Relaxed structures: Fm-3m Cu(111) on Fm-3m Ni(111)

1 cell of Cu(111) on 1 of Ni(111), with [01-1] along [10-1]; the film is strained by −2.8% and −2.8% in the plane and +1.8% along its normal. The learned potential PET-MAD placed the film on the substrate, for up to three pairs of terminations. DFT then relaxed up to 6 Å on each side of the interface, with the rest of the substrate held and the rest of the film rigid, and the same atoms of each slab alone.

The strained slab of Fm-3m Cu(111) alone (Cu6), relaxed in r2SCAN+rVV10:
6
Lattice="2.4529 0 0 -1.2265 2.1243 0 0 0 24" pbc="T T F"
Cu 1.201 0.738 6.796
Cu -0.028 1.448 8.87
Cu -0.009 0.022 10.953
Cu 1.228 0.726 13.032
Cu 0.005 1.427 15.095
Cu 0.005 0.012 17.163
